Relaxed structures: R-3m As(0001) on Pm-3m TiTc(111)

4 cells of As(0001) on 3 of TiTc(111), with [11-20] along [1-21]; the film is strained by +0.4% and +0.4% in the plane and −0.8% along its normal. The learned potential PET-MAD placed the film on the substrate, for up to three pairs of terminations. DFT then relaxed up to 6 Å on each side of the interface, with the rest of the substrate held and the rest of the film rigid, and the same atoms of each slab alone.

The interface (As32Tc21Ti21), relaxed in r2SCAN+rVV10:
74
Lattice="0 7.5641 0 -6.5507 -3.7821 0 0 0 38.4" pbc="T T F"
Ti -6.547 -1.272 6.633
Ti -4.363 2.511 6.633
Ti -2.18 6.293 6.633
Tc -6.549 1.253 7.433
Tc -2.182 1.253 7.433
Tc -4.365 5.035 7.433
Ti -4.364 -0.002 8.232
Ti -6.548 3.78 8.232
Ti -2.181 3.78 8.232
Tc -6.55 -1.262 9.101
Tc -4.366 2.52 9.101
Tc -2.183 6.302 9.101
Ti -2.183 1.26 10.028
Ti -4.367 5.042 10.028
Ti 0 5.042 10.028
Tc -4.367 -0.001 10.888
Tc -2.183 3.781 10.888
Tc 0.001 7.563 10.888
Ti -2.184 -1.261 11.769
Ti -4.367 2.521 11.769
Ti 0 2.521 11.769
Tc -4.367 -2.521 12.66
Tc -2.184 1.261 12.66
Tc 0 5.043 12.66
Ti -4.364 -0.003 13.537
Ti -2.188 3.775 13.54
Ti -0.002 7.55 13.54
Tc -6.55 -1.275 14.421
Tc -4.365 2.505 14.474
Tc -2.183 6.285 14.483
Ti -6.53 1.247 15.313
Ti -2.201 1.251 15.312
Ti -4.372 5.007 15.307
Tc -4.362 -0.007 16.238
Tc -2.203 3.762 16.227
Tc -0.006 7.528 16.216
Ti -0.009 2.497 16.976
Ti -2.17 6.259 17.116
Ti -4.367 2.495 17.278
Tc -4.546 -2.532 18.118
Tc -2.071 1.343 18.147
Tc -6.505 1.076 18.171
As -4.161 -0.151 18.65
As -2.238 3.909 18.665
As -0.152 7.41 18.659
As -0.005 2.486 19.558
As -4.454 2.367 20.125
As -2.845 0.613 20.579
As -3.671 4.641 20.55
As -0.248 5.835 20.606
As -5.607 0.408 23.148
As -2.312 2.293 23.158
As -5.595 4.203 23.156
As -2.324 6.08 23.158
As -4.503 -1.479 24.451
As -1.227 0.412 24.451
As -4.503 2.303 24.451
As -1.227 4.194 24.451
As -3.408 0.414 26.721
As -0.133 2.305 26.721
As -3.408 4.196 26.721
As -0.133 6.087 26.721
As -5.593 0.412 27.992
As -2.318 2.303 27.992
As -5.593 4.194 27.992
As -2.318 6.085 27.992
As -4.498 -1.474 30.254
As -1.222 0.418 30.254
As -4.498 2.308 30.254
As -1.222 4.2 30.254
As -3.405 0.417 31.539
As -0.13 2.308 31.539
As -3.405 4.199 31.539
As -0.13 6.09 31.539

The strained slab of R-3m As(0001) alone (As32), relaxed in r2SCAN+rVV10:
32
Lattice="0 7.5641 0 -6.5507 -3.7821 0 0 0 25.6" pbc="T T F"
As -4.459 -1.741 6.842
As -1.182 0.149 6.84
As -4.457 2.04 6.839
As -1.183 3.932 6.84
As -3.365 0.149 8.128
As -0.091 2.041 8.129
As -3.365 3.931 8.127
As -0.088 5.823 8.128
As -5.554 0.145 10.4
As -2.279 2.037 10.4
As -5.554 3.928 10.4
As -2.28 5.818 10.399
As -4.463 -1.747 11.673
As -1.188 0.144 11.673
As -4.463 2.035 11.673
As -1.188 3.926 11.673
As -3.369 0.146 13.943
As -0.094 2.038 13.943
As -3.369 3.929 13.943
As -0.094 5.82 13.943
As -5.554 0.144 15.214
As -2.278 2.035 15.214
As -5.554 3.926 15.214
As -2.278 5.817 15.214
As -4.459 -1.741 17.476
As -1.183 0.15 17.476
As -4.459 2.041 17.476
As -1.183 3.932 17.476
As -3.366 0.15 18.761
As -0.091 2.041 18.761
As -3.366 3.932 18.761
As -0.091 5.823 18.761

The interface (As32Tc21Ti21), relaxed in r2SCAN+rVV10:
74
Lattice="0 7.5641 0 -6.5507 -3.7821 0 0 0 40.32" pbc="T T F"
Tc -2.188 1.252 7.377
Tc -4.371 5.034 7.377
Tc -0.004 5.034 7.377
Ti -4.367 -0.007 8.045
Ti -2.183 3.775 8.045
Ti 0 7.557 8.045
Tc -4.367 2.518 8.717
Tc 0 2.518 8.717
Tc -2.184 6.3 8.717
Ti -6.55 1.259 9.793
Ti -2.183 1.259 9.793
Ti -4.366 5.041 9.793
Tc -4.366 -0.001 10.627
Tc -6.55 3.781 10.627
Tc -2.183 3.781 10.627
Ti -2.184 -1.261 11.515
Ti -4.367 2.521 11.515
Ti 0 2.521 11.515
Tc -4.367 -2.521 12.41
Tc -2.184 1.261 12.41
Tc 0 5.043 12.41
Ti -4.367 0 13.301
Ti 0 0 13.301
Ti -2.184 3.782 13.301
Tc -2.177 6.298 14.139
Tc -6.546 -1.264 14.191
Tc -4.362 2.521 14.194
Ti -6.521 1.247 15.044
Ti -2.179 1.281 15.037
Ti -4.378 5.028 15.049
Tc -4.37 0.002 16.018
Tc -6.528 3.787 16.026
Tc -2.172 3.763 16.032
Ti -2.176 6.29 16.619
Ti -6.531 -1.268 16.866
Ti -4.351 2.526 16.881
Tc -2.178 1.214 17.788
Tc -4.32 5.049 17.848
Tc -0.01 5.061 17.808
Ti -4.395 0.047 18.642
Ti -0.001 0.033 18.632
Ti -2.114 3.706 18.658
As -2.206 6.24 19.12
As -6.182 1.336 20.232
As -2.134 1.449 20.226
As -4.828 -2.389 20.252
As -4.277 0.149 21.261
As -0.14 0.111 21.283
As -1.411 3.557 21.379
As -3.587 4.263 22.161
As -5.703 -2.493 24.487
As -2.442 -0.618 24.475
As -5.717 1.283 24.483
As -2.452 3.173 24.523
As -4.622 -0.608 25.786
As -1.347 1.283 25.786
As -4.622 3.174 25.786
As -1.347 5.065 25.786
As -3.528 1.285 28.056
As -0.252 3.176 28.056
As -3.528 5.067 28.056
As -0.252 6.958 28.056
As -5.712 -2.499 29.327
As -2.437 -0.608 29.327
As -5.712 1.283 29.327
As -2.437 3.174 29.327
As -4.617 -0.603 31.588
As -1.342 1.288 31.588
As -4.617 3.179 31.588
As -1.342 5.07 31.588
As -3.525 1.288 32.873
As -0.249 3.179 32.873
As -3.525 5.07 32.873
As -0.249 6.961 32.873
